Relaxed structures from a DFT study of these cases:
- solid Mo(C5H4tBu)2(Se2); molecular crystal, 4 formula units per primitive cell
- gaseous Mo(C5H4tBu)2(Se2); 4 formula units per primitive cell

They can include metastable forms, forms that only their symmetry keeps from distorting, and reference structures, such as a clean host or a free molecule. Many lattices were held, and may come from another functional.

The crystal (MoC18H26Se2), relaxed in rev-vdW-DF2 with the lattice free:
{"group": "P2_1/c", "cell": {"a": 10.665, "b": 13.981, "c": 15.801, "beta": 129.83}, "sites": [["C", "4e", 0.1441, 0.2335, 0.3691], ["C", "4e", 0.1504, 0.5224, 0.2135], ["C", "4e", 0.1526, 0.2306, 0.2819], ["C", "4e", 0.154, 0.623, 0.2077], ["C", "4e", 0.1606, 0.6583, 0.4988], ["C", "4e", 0.1765, 0.0005, 0.8121], ["C", "4e", 0.1836, 0.6621, 0.3029], ["C", "4e", 0.1885, 0.1988, 0.5761], ["C", "4e", 0.2014, 0.5863, 0.3708], ["C", "4e", 0.2598, 0.1672, 0.4545], ["C", "4e", 0.2704, 0.5961, 0.4897], ["C", "4e", 0.2759, 0.1643, 0.3132], ["C", "4e", 0.2924, 0.0027, 0.0401], ["C", "4e", 0.319, 0.1625, 0.571], ["C", "4e", 0.3393, 0.1245, 0.4168], ["C", "4e", 0.3685, 0.0605, 0.6176], ["C", "4e", 0.439, 0.6447, 0.5544], ["C", "4e", 0.4705, 0.2282, 0.6425], ["H", "4e", 0.0391, 0.6254, 0.4535], ["H", "4e", 0.0626, 0.2193, 0.8691], ["H", "4e", 0.077, 0.227, 0.7068], ["H", "4e", 0.0793, 0.1527, 0.5279], ["H", "4e", 0.1281, 0.0285, 0.6532], ["H", "4e", 0.1355, 0.6643, 0.1421], ["H", "4e", 0.1449, 0.7306, 0.465], ["H", "4e", 0.1505, 0.2273, 0.0454], ["H", "4e", 0.1757, 0.0421, 0.992], ["H", "4e", 0.1773, 0.0724, 0.8384], ["H", "4e", 0.191, 0.7381, 0.3206], ["H", "4e", 0.2162, 0.6658, 0.5861], ["H", "4e", 0.2382, 0.1981, 0.6623], ["H", "4e", 0.2627, 0.0117, 0.5687], ["H", "4e", 0.3123, 0.1441, 0.2652], ["H", "4e", 0.3377, 0.5054, 0.6251], ["H", "4e", 0.3818, 0.0461, 0.0433], ["H", "4e", 0.4153, 0.0602, 0.7033], ["H", "4e", 0.4282, 0.7176, 0.5239], ["H", "4e", 0.4309, 0.7013, 0.8557], ["H", "4e", 0.4366, 0.0717, 0.4619], ["H", "4e", 0.4406, 0.1981, 0.1102], ["H", "4e", 0.466, 0.0321, 0.6189], ["H", "4e", 0.4797, 0.1032, 0.9523], ["H", "4e", 0.4835, 0.7303, 0.7719], ["H", "4e", 0.498, 0.6496, 0.6425], ["Mo", "4e", 0.0639, 0.0838, 0.2955], ["Se", "4e", 0.1448, 0.5477, 0.7187], ["Se", "4e", 0.1983, 0.5818, 0.8852]]}

A free molecule (18 C, 26 H, 1 Mo and 2 Se atoms), relaxed in rev-vdW-DF2:
47
pbc="F F F"
H -2.554 -2.23 0.412
H -3.668 -0.991 -0.245
H -3.957 -2.71 -0.572
H -3.998 -2.387 -3.039
H -3.757 -0.633 -2.813
H -2.657 -1.553 -3.871
H -0.959 -3.475 -1.091
H -2.397 -4.042 -1.991
H -1.044 -3.281 -2.858
H 2.584 2.417 -0.139
H 1.248 3.365 0.566
H 2.93 3.754 1.001
H 2.458 3.488 3.475
H 0.747 3.203 3.063
H 1.626 2.03 4.078
H 4.288 2.182 2.4
H 3.926 0.769 1.364
H 3.569 0.719 3.114
H 1.279 1.014 -2.974
H -0.296 2.481 -1.346
H -1.98 -0.381 1.561
H -0.11 -2.306 1.904
H 0.329 -1.477 -3.057
H -2.283 0.862 -0.466
H -0.732 1.995 1.412
H 2.301 -1.091 1.888
Se 2.97 -0.369 -0.998
Se 1.83 -2.407 -0.799
C -3.169 -1.95 -0.456
C -3.238 -1.597 -2.937
C -1.634 -3.249 -1.93
C 2.238 2.927 0.772
C 1.72 2.711 3.218
C 3.573 1.363 2.22
C -2.316 -1.888 -1.731
C 2.178 1.946 1.955
C 0.387 0.666 -2.464
C -0.421 1.428 -1.583
C -0.908 -0.227 1.64
C 0.066 -1.239 1.802
C -0.124 -0.66 -2.505
C -1.469 0.556 -1.118
C -0.24 1.035 1.56
C 1.344 -0.583 1.814
C -1.294 -0.766 -1.674
C 1.162 0.842 1.707
Mo 0.452 -0.261 -0.27

A free molecule (18 C, 26 H, 1 Mo and 2 Se atoms), relaxed in rev-vdW-DF2:
47
pbc="F F F"
H 2.888 1.761 -0.604
H 3.026 0.51 -1.876
H 3.706 2.127 -2.15
H 1.734 0.82 -4.083
H 0.62 2.199 -4.274
H 2.384 2.473 -4.263
H 2.249 4.121 -2.352
H 0.481 3.984 -2.471
H 1.277 3.745 -0.898
H -2.76 -1.996 0.455
H -1.528 -3.252 0.13
H -2.896 -3.612 1.205
H -1.396 -4.283 3.111
H 0.013 -4.02 2.047
H -0.069 -3.208 3.632
H -3.144 -2.481 3.395
H -2.865 -0.836 2.749
H -1.858 -1.46 4.077
H -2.949 0.75 -1.208
H -1.551 -1.534 -1.537
H 2.619 -0.422 0.293
H 1.929 1.118 2.397
H -1.24 2.805 -1.367
H 1.033 -0.862 -1.964
H 0.682 -2.281 -0.035
H -0.434 0.263 3.319
Se -0.275 2.933 1.358
Se -2.255 1.703 1.592
C 2.865 1.584 -1.69
C 1.57 1.877 -3.819
C 1.373 3.567 -1.979
C -2.189 -2.824 0.902
C -0.666 -3.533 2.765
C -2.372 -1.737 3.143
C 1.538 2.072 -2.286
C -1.395 -2.333 2.12
C -1.886 0.67 -1.416
C -1.151 -0.525 -1.573
C 1.727 -0.529 0.903
C 1.374 0.268 2.013
C -0.972 1.762 -1.505
C 0.222 -0.16 -1.784
C 0.686 -1.503 0.726
C 0.116 -0.194 2.503
C 0.357 1.271 -1.762
C -0.328 -1.324 1.728
Mo -0.286 0.524 0.333
